Relaxed structures from a DFT study of CH3 adsorbed on Al-terminated θ-CuAl2(001) precovered with 6.8 CH3 per nm²

They can include metastable forms and reference structures, such as a clean host or a free molecule. Learned potentials proposed many of the starting structures, and made any amorphous part.

A slab (Al64C11Cu24H33), relaxed in rev-vdW-DF2 with the first 48 atoms held:
132
Lattice="12.0884 0 0 0 12.0884 0 0 0 22.5" pbc="T T F"
Al 3.979 0.957 6
Al 10.023 0.957 6
Al 0.957 2.065 6
Al 7.001 2.065 6
Al 5.088 3.979 6
Al 11.132 3.979 6
Al 2.065 5.088 6
Al 8.11 5.088 6
Al 3.979 7.001 6
Al 10.023 7.001 6
Al 0.957 8.11 6
Al 7.001 8.11 6
Al 5.088 10.023 6
Al 11.132 10.023 6
Al 2.065 11.132 6
Al 8.11 11.132 6
Cu 0 0 7.218
Cu 6.044 0 7.218
Cu 3.022 3.022 7.218
Cu 9.066 3.022 7.218
Cu 0 6.044 7.218
Cu 6.044 6.044 7.218
Cu 3.022 9.066 7.218
Cu 9.066 9.066 7.218
Al 2.065 0.957 8.435
Al 8.11 0.957 8.435
Al 5.088 2.065 8.435
Al 11.132 2.065 8.435
Al 0.957 3.979 8.435
Al 7.001 3.979 8.435
Al 3.979 5.088 8.435
Al 10.023 5.088 8.435
Al 2.065 7.001 8.435
Al 8.11 7.001 8.435
Al 5.088 8.11 8.435
Al 11.132 8.11 8.435
Al 0.957 10.023 8.435
Al 7.001 10.023 8.435
Al 3.979 11.132 8.435
Al 10.023 11.132 8.435
Cu 0 0 9.653
Cu 6.044 0 9.653
Cu 3.022 3.022 9.653
Cu 9.066 3.022 9.653
Cu 0 6.044 9.653
Cu 6.044 6.044 9.653
Cu 3.022 9.066 9.653
Cu 9.066 9.066 9.653
Al 11.18 3.895 10.724
Al 3.958 0.952 10.753
Al 6.915 2.128 10.832
Al 2.114 5.081 10.775
Al 8.06 5.09 10.82
Al 4.031 7.028 10.834
Al 9.989 7.008 10.797
Al 0.888 8.18 10.839
Al 5.158 9.956 10.836
Al 2.017 11.111 10.803
Al 8.134 11.12 10.777
Al 10.062 0.966 10.863
Al 0.99 2.001 10.88
Al 5.055 4.016 11.032
Al 7.043 8.078 11.017
Al 11.109 10.06 11.028
Cu 6.028 0.004 12.043
Cu 12.073 6.026 12.034
Cu 9.028 3.013 12.075
Cu 3.017 9.059 12.098
Cu 12.057 0.036 12.243
Cu 3.006 2.983 12.156
Cu 9.093 9.053 12.212
Cu 6.028 6.058 12.264
Al 8.238 0.826 12.91
Al 9.938 5.155 12.912
Al 2.115 6.802 12.9
Al 3.816 11.298 12.892
Al 0.73 3.838 12.969
Al 4.8 1.746 13.383
Al 10.913 7.764 13.396
Al 7.267 10.351 13.351
Al 7.358 4.289 13.456
Al 3.954 4.878 13.55
Al 1.298 10.378 13.458
Al 1.84 1.204 13.6
Al 10.86 2.004 13.57
Al 8.035 7.124 13.558
Al 4.574 7.676 13.551
Al 10.133 11.023 13.569
C 6.637 10.373 15.236
C 5.325 1.564 15.299
C 11.48 7.457 15.289
H 5.611 10.768 15.275
H 6.362 1.199 15.351
C 7.436 4.058 15.431
H 0.487 7.496 15.376
C 1.481 9.997 15.404
C 10.416 2.131 15.517
C 3.718 4.629 15.521
H 11.171 6.426 15.527
C 8.111 7.331 15.549
C 4.443 7.948 15.521
H 2.031 9.056 15.53
C 1.692 1.441 15.585
C 10.2 10.893 15.562
H 4.689 0.78 15.738
H 9.38 1.839 15.742
H 7.427 3.005 15.732
H 10.537 3.188 15.808
H 3.511 3.588 15.793
H 8.385 4.492 15.777
H 2.834 5.227 15.802
H 8.447 8.333 15.847
H 4.361 9.009 15.788
H 6.666 9.416 15.762
H 7.281 11.082 15.781
H 1.376 2.455 15.868
H 5.236 2.466 15.912
H 6.616 4.578 15.944
H 8.849 6.609 15.928
H 3.528 7.44 15.859
H 10.058 9.871 15.938
H 2.087 10.799 15.853
H 0.964 0.73 16.003
H 11.05 8.127 16.043
H 0.539 9.925 15.956
H 11.139 11.287 15.973
H 9.385 11.512 15.964
H 2.661 1.241 16.064
H 11.085 1.532 16.146
H 4.562 4.992 16.125
H 7.16 7.118 16.054
H 5.284 7.513 16.076

A slab (Al64C11Cu24H33), relaxed in rev-vdW-DF2 with the first 48 atoms held:
132
Lattice="12.0884 0 0 0 12.0884 0 0 0 22.5" pbc="T T F"
Al 3.979 0.957 6
Al 10.023 0.957 6
Al 0.957 2.065 6
Al 7.001 2.065 6
Al 5.088 3.979 6
Al 11.132 3.979 6
Al 2.065 5.088 6
Al 8.11 5.088 6
Al 3.979 7.001 6
Al 10.023 7.001 6
Al 0.957 8.11 6
Al 7.001 8.11 6
Al 5.088 10.023 6
Al 11.132 10.023 6
Al 2.065 11.132 6
Al 8.11 11.132 6
Cu 0 0 7.218
Cu 6.044 0 7.218
Cu 3.022 3.022 7.218
Cu 9.066 3.022 7.218
Cu 0 6.044 7.218
Cu 6.044 6.044 7.218
Cu 3.022 9.066 7.218
Cu 9.066 9.066 7.218
Al 2.065 0.957 8.435
Al 8.11 0.957 8.435
Al 5.088 2.065 8.435
Al 11.132 2.065 8.435
Al 0.957 3.979 8.435
Al 7.001 3.979 8.435
Al 3.979 5.088 8.435
Al 10.023 5.088 8.435
Al 2.065 7.001 8.435
Al 8.11 7.001 8.435
Al 5.088 8.11 8.435
Al 11.132 8.11 8.435
Al 0.957 10.023 8.435
Al 7.001 10.023 8.435
Al 3.979 11.132 8.435
Al 10.023 11.132 8.435
Cu 0 0 9.653
Cu 6.044 0 9.653
Cu 3.022 3.022 9.653
Cu 9.066 3.022 9.653
Cu 0 6.044 9.653
Cu 6.044 6.044 9.653
Cu 3.022 9.066 9.653
Cu 9.066 9.066 9.653
Al 9.927 0.863 10.808
Al 6.993 2.035 10.813
Al 0.989 2.062 10.809
Al 5.068 3.962 10.778
Al 11.123 4.017 10.809
Al 2.095 5.118 10.827
Al 8.155 5.166 10.826
Al 3.94 6.965 10.814
Al 0.935 8.094 10.78
Al 7.01 8.112 10.796
Al 5.094 10.032 10.79
Al 11.094 10.016 10.806
Al 2.139 11.179 10.828
Al 4.013 0.955 10.984
Al 10.021 7.034 10.983
Al 8.074 11.095 11.037
Cu 0.045 0.007 12.086
Cu 9.06 3.076 12.082
Cu 5.996 6.033 12.061
Cu 2.992 9.023 12.056
Cu 3.058 2.988 12.175
Cu 12.057 6.093 12.18
Cu 9.034 9.056 12.209
Cu 6.044 12.076 12.211
Al 11.144 2.094 12.895
Al 6.858 3.841 12.887
Al 5.191 8.241 12.914
Al 0.789 9.894 12.886
Al 0.953 3.986 12.984
Al 4.141 10.867 13.307
Al 7.874 1.27 13.392
Al 4.339 4.729 13.418
Al 7.771 7.227 13.368
Al 1.685 7.396 13.442
Al 10.283 10.92 13.353
Al 1.653 1.349 13.524
Al 4.969 1.897 13.549
Al 10.395 4.697 13.507
Al 10.943 7.997 13.551
Al 7.085 10.137 13.568
H 2.368 10.652 15.201
C 3.47 10.68 15.181
C 8.215 1.6 15.337
H 7.475 5.505 15.292
C 7.599 6.599 15.257
C 10.541 11.259 15.305
C 4.214 5.007 15.38
C 1.981 7.334 15.407
H 10.767 0.23 15.479
C 1.464 1.437 15.513
C 4.95 1.619 15.531
H 7.926 2.645 15.535
C 10.431 4.496 15.495
C 10.696 7.964 15.536
H 3.817 9.691 15.521
H 9.278 1.504 15.586
H 6.663 7.041 15.637
C 7.164 10.209 15.564
H 11.428 10.687 15.619
H 10.436 3.423 15.737
H 4.511 6.024 15.668
H 3.043 7.381 15.673
H 5.394 0.647 15.787
H 0.394 1.462 15.767
H 3.216 4.801 15.792
H 1.497 8.225 15.832
H 9.788 8.517 15.814
H 1.914 2.374 15.877
H 4.924 4.312 15.851
H 11.361 4.933 15.892
H 1.54 6.446 15.883
H 8.411 6.884 15.933
H 7.73 9.346 15.947
H 6.135 10.12 15.949
H 9.7 10.966 15.944
H 3.812 11.435 15.896
H 7.643 0.958 16.016
H 3.958 1.684 15.992
H 5.585 2.393 15.986
H 9.58 4.952 16.017
H 10.644 6.962 15.975
H 11.547 8.484 15.998
H 7.606 11.117 15.987
H 1.918 0.599 16.057

A slab (Al64C11Cu24H33), relaxed in rev-vdW-DF2 with the first 48 atoms held:
132
Lattice="12.0884 0 0 0 12.0884 0 0 0 22.5" pbc="T T F"
Al 3.979 0.957 6
Al 10.023 0.957 6
Al 0.957 2.065 6
Al 7.001 2.065 6
Al 5.088 3.979 6
Al 11.132 3.979 6
Al 2.065 5.088 6
Al 8.11 5.088 6
Al 3.979 7.001 6
Al 10.023 7.001 6
Al 0.957 8.11 6
Al 7.001 8.11 6
Al 5.088 10.023 6
Al 11.132 10.023 6
Al 2.065 11.132 6
Al 8.11 11.132 6
Cu 0 0 7.218
Cu 6.044 0 7.218
Cu 3.022 3.022 7.218
Cu 9.066 3.022 7.218
Cu 0 6.044 7.218
Cu 6.044 6.044 7.218
Cu 3.022 9.066 7.218
Cu 9.066 9.066 7.218
Al 2.065 0.957 8.435
Al 8.11 0.957 8.435
Al 5.088 2.065 8.435
Al 11.132 2.065 8.435
Al 0.957 3.979 8.435
Al 7.001 3.979 8.435
Al 3.979 5.088 8.435
Al 10.023 5.088 8.435
Al 2.065 7.001 8.435
Al 8.11 7.001 8.435
Al 5.088 8.11 8.435
Al 11.132 8.11 8.435
Al 0.957 10.023 8.435
Al 7.001 10.023 8.435
Al 3.979 11.132 8.435
Al 10.023 11.132 8.435
Cu 0 0 9.653
Cu 6.044 0 9.653
Cu 3.022 3.022 9.653
Cu 9.066 3.022 9.653
Cu 0 6.044 9.653
Cu 6.044 6.044 9.653
Cu 3.022 9.066 9.653
Cu 9.066 9.066 9.653
Al 5.11 3.957 10.748
Al 11.145 9.992 10.734
Al 0.929 2.113 10.777
Al 2.083 5.122 10.836
Al 8.104 5.058 10.836
Al 3.966 6.97 10.84
Al 10.034 7.004 10.803
Al 0.971 8.085 10.809
Al 8.129 11.17 10.787
Al 3.957 0.931 10.86
Al 10.041 1.027 10.865
Al 7.058 2.042 10.86
Al 11.058 4.036 10.884
Al 6.966 8.127 10.862
Al 5.081 10.007 10.868
Al 2.073 11.138 10.87
Cu 0.032 0.11 12.146
Cu 3.015 3.045 12.086
Cu 6.046 6.003 12.106
Cu 2.967 9.025 12.106
Cu 9.049 9.095 12.102
Cu 6.079 12.077 12.143
Cu 9.05 3.054 12.246
Cu 12.064 6.125 12.183
Al 5.284 2.243 12.935
Al 0.758 3.898 12.93
Al 8.334 6.821 12.912
Al 9.916 11.334 12.93
Al 0.641 9.96 12.952
Al 5.026 8.062 13.12
Al 4.002 11.105 13.136
Al 4.34 4.734 13.41
Al 1.672 1.453 13.518
Al 7.437 10.444 13.52
Al 7.905 1.193 13.595
Al 10.912 1.911 13.596
Al 7.209 4.256 13.621
Al 10.24 4.944 13.614
Al 1.549 7.525 13.56
Al 10.809 8.035 13.605
C 5.46 7.946 15.049
C 3.597 11.017 15.077
H 6.475 7.55 15.181
C 3.732 4.712 15.306
H 2.528 11.146 15.289
H 2.647 4.863 15.396
H 4.77 7.187 15.442
H 3.86 9.996 15.385
C 7.287 1.309 15.508
C 10.767 1.409 15.538
C 2.014 1.582 15.479
C 1.803 7.428 15.531
C 7.554 10.203 15.496
H 6.263 0.907 15.576
C 7.313 4.702 15.579
C 10.68 4.802 15.565
C 10.477 8.209 15.569
H 10.936 0.328 15.675
H 3.09 1.556 15.7
H 3.952 3.695 15.666
H 11.764 4.9 15.735
H 7.426 5.784 15.743
H 5.357 8.849 15.656
H 4.166 11.728 15.692
H 1.627 2.556 15.815
H 2.848 7.308 15.834
H 7.699 9.152 15.767
H 10.507 9.285 15.814
H 8.437 10.759 15.844
H 7.276 2.326 15.913
H 9.497 7.822 15.883
H 1.443 8.384 15.943
H 9.79 1.656 15.974
H 10.355 3.854 16.01
H 4.239 5.419 15.974
H 1.216 6.618 15.988
H 6.675 10.59 16.031
H 1.52 0.796 16.066
H 11.535 1.943 16.114
H 8.156 4.207 16.078
H 6.386 4.384 16.081
H 10.178 5.617 16.104
H 7.922 0.695 16.16
H 11.251 7.707 16.165

A slab (Al64C11Cu24H33), relaxed in rev-vdW-DF2 with the first 48 atoms held:
132
Lattice="12.0884 0 0 0 12.0884 0 0 0 22.5" pbc="T T F"
Al 3.979 0.957 6
Al 10.023 0.957 6
Al 0.957 2.065 6
Al 7.001 2.065 6
Al 5.088 3.979 6
Al 11.132 3.979 6
Al 2.065 5.088 6
Al 8.11 5.088 6
Al 3.979 7.001 6
Al 10.023 7.001 6
Al 0.957 8.11 6
Al 7.001 8.11 6
Al 5.088 10.023 6
Al 11.132 10.023 6
Al 2.065 11.132 6
Al 8.11 11.132 6
Cu 0 0 7.218
Cu 6.044 0 7.218
Cu 3.022 3.022 7.218
Cu 9.066 3.022 7.218
Cu 0 6.044 7.218
Cu 6.044 6.044 7.218
Cu 3.022 9.066 7.218
Cu 9.066 9.066 7.218
Al 2.065 0.957 8.435
Al 8.11 0.957 8.435
Al 5.088 2.065 8.435
Al 11.132 2.065 8.435
Al 0.957 3.979 8.435
Al 7.001 3.979 8.435
Al 3.979 5.088 8.435
Al 10.023 5.088 8.435
Al 2.065 7.001 8.435
Al 8.11 7.001 8.435
Al 5.088 8.11 8.435
Al 11.132 8.11 8.435
Al 0.957 10.023 8.435
Al 7.001 10.023 8.435
Al 3.979 11.132 8.435
Al 10.023 11.132 8.435
Cu 0 0 9.653
Cu 6.044 0 9.653
Cu 3.022 3.022 9.653
Cu 9.066 3.022 9.653
Cu 0 6.044 9.653
Cu 6.044 6.044 9.653
Cu 3.022 9.066 9.653
Cu 9.066 9.066 9.653
Al 3.907 0.91 10.829
Al 0.951 2.057 10.789
Al 7.039 2.073 10.805
Al 5.11 3.992 10.781
Al 11.124 3.978 10.796
Al 2.106 5.124 10.81
Al 9.979 6.922 10.825
Al 3.949 6.971 10.826
Al 0.976 8.127 10.779
Al 7.008 8.07 10.808
Al 5.054 10.026 10.809
Al 11.14 10.053 10.813
Al 8.206 11.225 10.812
Al 10.058 0.994 11.038
Al 8.112 5.056 10.982
Al 2.032 11.134 10.984
Cu 3.057 3.063 12.056
Cu 0.05 6.058 12.062
Cu 9.072 9.01 12.081
Cu 6 12.078 12.087
Cu 0 0.014 12.21
Cu 9.103 3.036 12.207
Cu 6.074 5.992 12.18
Cu 2.985 9.102 12.176
Al 5.26 2.188 12.892
Al 0.861 3.854 12.908
Al 11.272 8.246 12.891
Al 6.985 9.987 12.893
Al 5.09 8.098 12.986
Al 1.899 1.225 13.307
Al 7.866 1.158 13.338
Al 4.362 4.686 13.445
Al 10.369 4.86 13.373
Al 1.704 7.363 13.419
Al 10.255 10.822 13.386
Al 7.193 4.087 13.549
Al 7.742 7.383 13.502
Al 1.072 10.192 13.548
Al 4.393 10.735 13.528
Al 11.058 1.958 13.565
C 2.56 1.411 15.185
H 3.662 1.422 15.212
C 7.654 0.804 15.292
C 10.545 5.461 15.27
H 10.684 6.553 15.319
C 9.892 10.485 15.325
C 4.056 4.739 15.408
C 1.852 7.092 15.381
H 7.322 11.858 15.447
H 2.225 2.408 15.516
C 7.43 4.125 15.535
C 7.707 7.58 15.491
H 10.244 9.464 15.541
C 1.074 10.48 15.529
H 8.816 10.507 15.533
C 4.566 10.651 15.518
C 10.997 1.919 15.564
H 11.472 5 15.646
H 6.85 1.459 15.659
H 2.992 4.728 15.667
H 1.513 6.093 15.683
H 7.684 8.651 15.735
H 8.32 3.548 15.823
H 4.505 3.825 15.825
H 2.866 7.254 15.773
H 5.634 10.619 15.78
H 0.623 11.451 15.775
H 2.199 0.666 15.901
H 8.549 0.982 15.899
H 11.971 2.277 15.933
H 10.23 2.611 15.945
H 9.726 5.178 15.939
H 4.528 5.604 15.896
H 6.785 7.126 15.888
H 1.186 7.824 15.86
H 4.108 9.717 15.88
H 10.814 0.934 16.008
H 6.561 3.634 15.996
H 7.51 5.127 15.968
H 8.567 7.136 16.009
H 0.44 9.705 15.984
H 2.062 10.424 15.999
H 10.391 11.168 16.02
H 4.113 11.492 16.056

A slab (Al64C11Cu24H33), relaxed in rev-vdW-DF2 with the first 48 atoms held:
132
Lattice="12.0884 0 0 0 12.0884 0 0 0 22.5" pbc="T T F"
Al 3.979 0.957 6
Al 10.023 0.957 6
Al 0.957 2.065 6
Al 7.001 2.065 6
Al 5.088 3.979 6
Al 11.132 3.979 6
Al 2.065 5.088 6
Al 8.11 5.088 6
Al 3.979 7.001 6
Al 10.023 7.001 6
Al 0.957 8.11 6
Al 7.001 8.11 6
Al 5.088 10.023 6
Al 11.132 10.023 6
Al 2.065 11.132 6
Al 8.11 11.132 6
Cu 0 0 7.218
Cu 6.044 0 7.218
Cu 3.022 3.022 7.218
Cu 9.066 3.022 7.218
Cu 0 6.044 7.218
Cu 6.044 6.044 7.218
Cu 3.022 9.066 7.218
Cu 9.066 9.066 7.218
Al 2.065 0.957 8.435
Al 8.11 0.957 8.435
Al 5.088 2.065 8.435
Al 11.132 2.065 8.435
Al 0.957 3.979 8.435
Al 7.001 3.979 8.435
Al 3.979 5.088 8.435
Al 10.023 5.088 8.435
Al 2.065 7.001 8.435
Al 8.11 7.001 8.435
Al 5.088 8.11 8.435
Al 11.132 8.11 8.435
Al 0.957 10.023 8.435
Al 7.001 10.023 8.435
Al 3.979 11.132 8.435
Al 10.023 11.132 8.435
Cu 0 0 9.653
Cu 6.044 0 9.653
Cu 3.022 3.022 9.653
Cu 9.066 3.022 9.653
Cu 0 6.044 9.653
Cu 6.044 6.044 9.653
Cu 3.022 9.066 9.653
Cu 9.066 9.066 9.653
Al 0.936 2.088 10.747
Al 6.987 8.141 10.737
Al 3.961 0.923 10.839
Al 10.029 0.986 10.835
Al 5.117 3.933 10.776
Al 10.004 6.964 10.784
Al 5.071 10.047 10.81
Al 8.097 11.129 10.803
Al 2.078 11.162 10.842
Al 7.075 2.007 10.884
Al 11.076 4.001 10.858
Al 8.093 5.018 10.864
Al 2.088 5.115 10.857
Al 3.973 6.994 10.87
Al 0.961 8.126 10.868
Al 11.167 10.007 10.865
Cu 0.001 0.044 12.107
Cu 3.033 3.007 12.086
Cu 6.019 5.936 12.146
Cu 12.052 6.054 12.137
Cu 9.084 9.04 12.103
Cu 3.073 9.102 12.108
Cu 9.085 2.99 12.246
Cu 6.065 12.009 12.185
Al 5.289 2.152 12.93
Al 0.761 3.803 12.932
Al 8.223 6.798 12.931
Al 9.798 11.314 12.911
Al 5.4 8.17 12.954
Al 2.039 7.023 13.134
Al 1.025 10.074 13.128
Al 1.707 1.317 13.411
Al 4.377 4.601 13.517
Al 10.703 7.691 13.516
Al 7.89 1.1 13.614
Al 10.925 1.789 13.621
Al 7.227 4.134 13.597
Al 10.232 4.852 13.595
Al 7.319 10.099 13.603
Al 4.489 10.606 13.559
C 0.56 10.234 15.048
C 2.395 7.091 15.083
H 11.604 10.559 15.151
C 2.341 1.357 15.299
H 3.466 7.035 15.319
H 3.429 1.216 15.37
H 2.049 8.082 15.405
H 1.182 11.061 15.416
C 4.056 4.484 15.482
C 7.387 4.633 15.539
C 10.878 4.744 15.501
C 10.598 7.93 15.493
C 4.204 10.695 15.526
C 7.452 1.234 15.566
C 10.812 1.349 15.58
H 11.872 5.215 15.557
C 7.643 9.919 15.569
H 10.655 0.273 15.747
H 6.37 1.116 15.736
H 2.12 2.376 15.652
H 2.982 4.49 15.714
H 7.239 5.716 15.68
H 1.864 6.328 15.669
H 0.718 9.369 15.698
H 4.466 3.522 15.825
H 7.618 8.842 15.809
H 10.418 8.976 15.763
H 3.151 10.806 15.806
H 10.968 3.724 15.889
H 9.739 7.344 15.85
H 4.561 9.739 15.939
H 8.619 10.311 15.89
H 1.856 0.654 15.988
H 7.761 2.186 16.014
H 8.361 4.365 15.97
H 11.495 7.577 16.02
H 4.775 11.506 16
H 7.968 0.426 16.105
H 11.755 1.627 16.077
H 9.993 1.881 16.082
H 6.612 4.113 16.118
H 4.54 5.288 16.054
H 10.214 5.302 16.176
H 6.862 10.415 16.162

A slab (Al64C10Cu24H30), relaxed in rev-vdW-DF2 with the first 48 atoms held:
128
Lattice="12.0884 0 0 0 12.0884 0 0 0 22.5" pbc="T T F"
Al 3.979 0.957 6
Al 10.023 0.957 6
Al 0.957 2.065 6
Al 7.001 2.065 6
Al 5.088 3.979 6
Al 11.132 3.979 6
Al 2.065 5.088 6
Al 8.11 5.088 6
Al 3.979 7.001 6
Al 10.023 7.001 6
Al 0.957 8.11 6
Al 7.001 8.11 6
Al 5.088 10.023 6
Al 11.132 10.023 6
Al 2.065 11.132 6
Al 8.11 11.132 6
Cu 0 0 7.218
Cu 6.044 0 7.218
Cu 3.022 3.022 7.218
Cu 9.066 3.022 7.218
Cu 0 6.044 7.218
Cu 6.044 6.044 7.218
Cu 3.022 9.066 7.218
Cu 9.066 9.066 7.218
Al 2.065 0.957 8.435
Al 8.11 0.957 8.435
Al 5.088 2.065 8.435
Al 11.132 2.065 8.435
Al 0.957 3.979 8.435
Al 7.001 3.979 8.435
Al 3.979 5.088 8.435
Al 10.023 5.088 8.435
Al 2.065 7.001 8.435
Al 8.11 7.001 8.435
Al 5.088 8.11 8.435
Al 11.132 8.11 8.435
Al 0.957 10.023 8.435
Al 7.001 10.023 8.435
Al 3.979 11.132 8.435
Al 10.023 11.132 8.435
Cu 0 0 9.653
Cu 6.044 0 9.653
Cu 3.022 3.022 9.653
Cu 9.066 3.022 9.653
Cu 0 6.044 9.653
Cu 6.044 6.044 9.653
Cu 3.022 9.066 9.653
Cu 9.066 9.066 9.653
Al 5.127 3.957 10.749
Al 9.997 6.946 10.725
Al 0.946 2.081 10.762
Al 2.121 5.127 10.83
Al 1.006 8.09 10.835
Al 6.971 8.159 10.765
Al 11.189 10.02 10.812
Al 5.021 10.071 10.85
Al 8.108 11.171 10.807
Al 3.934 0.912 10.864
Al 10.04 1.017 10.862
Al 7.074 2.02 10.878
Al 11.08 4.005 10.863
Al 8.091 5.037 10.875
Al 3.983 7.009 10.885
Al 2.038 11.123 10.979
Cu 0.002 0.054 12.149
Cu 3.043 3.044 12.071
Cu 0.022 6.047 12.101
Cu 6.081 6.021 12.12
Cu 9.028 9.114 12.072
Cu 2.99 9.086 12.212
Cu 6.065 12.053 12.19
Cu 9.078 3.044 12.257
Al 5.296 2.235 12.931
Al 0.79 3.846 12.917
Al 9.83 11.339 12.945
Al 8.368 6.883 12.959
Al 5.345 8.194 12.991
Al 11.111 8.201 12.963
Al 1.747 1.338 13.406
Al 4.352 4.756 13.379
Al 1.557 7.461 13.528
Al 0.888 10.21 13.501
Al 7.898 1.145 13.616
Al 10.942 1.886 13.605
Al 7.238 4.241 13.605
Al 10.274 4.995 13.59
Al 7.299 10.129 13.604
Al 4.479 10.662 13.562
H 3.519 1.39 15.307
C 2.421 1.455 15.278
C 3.897 4.874 15.304
H 2.826 4.701 15.472
C 7.248 4.745 15.547
C 10.825 5.043 15.519
C 1.716 7.262 15.497
C 7.744 9.884 15.541
C 0.613 10.492 15.465
C 4.275 10.806 15.534
C 7.504 1.285 15.575
C 10.837 1.613 15.587
H 2.146 2.462 15.629
H 11.875 4.748 15.662
H 6.844 5.765 15.655
H 7.696 8.801 15.749
H 11.774 9.951 15.726
H 0.464 11.544 15.729
H 6.425 1.195 15.774
H 4.443 4.057 15.8
H 4.183 5.82 15.783
H 1.589 6.23 15.842
H 8.76 10.228 15.793
H 3.254 11.046 15.844
H 10.613 0.572 15.86
H 10.72 6.085 15.867
H 2.677 7.644 15.873
H 0.912 7.862 15.947
H 2.013 0.723 15.985
H 11.797 1.891 16.048
H 7.848 2.233 16.007
H 10.059 2.248 16.031
H 8.245 4.73 16.004
H 4.543 9.827 15.963
H 4.952 11.563 15.957
H 8.018 0.469 16.104
H 6.602 4.067 16.123
H 1.418 10.08 16.089
H 10.215 4.406 16.173
H 7.033 10.386 16.211
